Relaxed point defects in BiFeO3 (Pnma)

Each is one defect in a periodic cell, named by the atoms that it adds and removes. Nearby atoms may have rearranged, and its site needn't be the most stable one. Unless it was free, the lattice is the bulk crystal's, which may come from another functional.

One O vacancy (Bi16Fe16O47), relaxed in r2SCAN+U:
79
Lattice="0 0 -10.8716 5.6637 7.8104 5.4358 0 -15.6208 0" pbc="T T T"
O 0.099 -9.787 -10.439
O 0.239 -1.919 -10.312
Bi 0.229 -13.77 -8.269
Fe 2.836 -7.821 -8.1
Bi 0.344 -5.84 -8.138
Fe 2.833 -3.884 -8.117
Fe 2.805 0.03 -8.132
O 2.693 -5.863 -7.771
O 2.571 2.035 -7.492
O 1.12 -8.032 -7.085
O 1.088 -3.643 -7.131
O 1.133 -0.356 -7.064
O 4.033 -8.294 -6.509
O 3.958 -0.209 -6.488
O 3.863 -3.693 -6.403
O 4.001 4.206 -6.36
Bi 2.575 -9.898 -5.459
Bi 2.542 -1.755 -5.461
Bi 3.134 -5.697 -5.395
Fe 5.646 -3.892 -5.418
Fe 0 -0.015 -5.435
Bi 3.181 1.996 -5.409
Fe 5.653 7.795 -5.426
O 0.185 -1.982 -4.95
O 0.15 -9.682 -4.869
O 1.791 -11.946 -4.572
O 1.806 0.187 -4.432
O 1.566 -4.367 -4.25
O 1.502 -7.305 -4.199
O 4.403 -4.434 -3.89
O 4.469 -7.407 -3.825
O 4.672 0.149 -3.707
O 4.638 3.69 -3.696
O 2.994 -9.739 -3.327
O 3.089 -1.988 -3.252
Bi 0.288 -5.849 -2.91
Bi 0.285 -13.577 -2.727
Fe 2.794 -7.803 -2.73
Fe 2.838 -3.906 -2.705
Bi 5.324 -1.693 -2.725
Fe 2.807 0.022 -2.681
Fe 2.874 3.888 -2.709
Bi 5.374 5.744 -2.686
O 2.684 1.954 -2.418
O 2.665 -5.866 -2.158
O 1.088 -11.494 -1.745
O 1.216 -8.247 -1.582
O 1.246 -3.441 -1.554
O 1.163 -0.357 -1.629
O 4.059 -0.464 -1.198
O 3.977 -3.653 -1.062
O 3.951 4.292 -1.126
O 3.918 -8.121 -1.029
O 5.471 1.964 -0.592
O 5.447 -5.928 -0.384
Fe 0.03 -7.782 -0.063
Bi 2.496 -9.598 0.023
Bi 3.162 -5.888 -0.032
Fe 0.06 -3.921 0.01
Fe 5.616 -3.921 0.038
Bi 2.549 -2.134 -0.033
Fe 5.632 0.018 -0.009
Fe 5.628 3.934 -0.037
Bi 3.077 2.047 0.142
O 1.799 -7.641 1.023
O 1.835 -4.096 1.022
O 1.536 -12.186 1.139
O 1.562 0.539 1.21
O 4.355 0.53 1.527
O 4.434 3.38 1.456
O 4.619 -7.648 1.759
O 4.608 -4.083 1.844
O 2.908 -9.795 2.312
O 3.005 -1.903 2.317
Bi 5.366 -2.061 2.704
Fe 2.887 3.902 2.714
Bi 5.347 6.017 2.779
O 5.455 -5.889 4.841
O 5.596 1.96 5.112
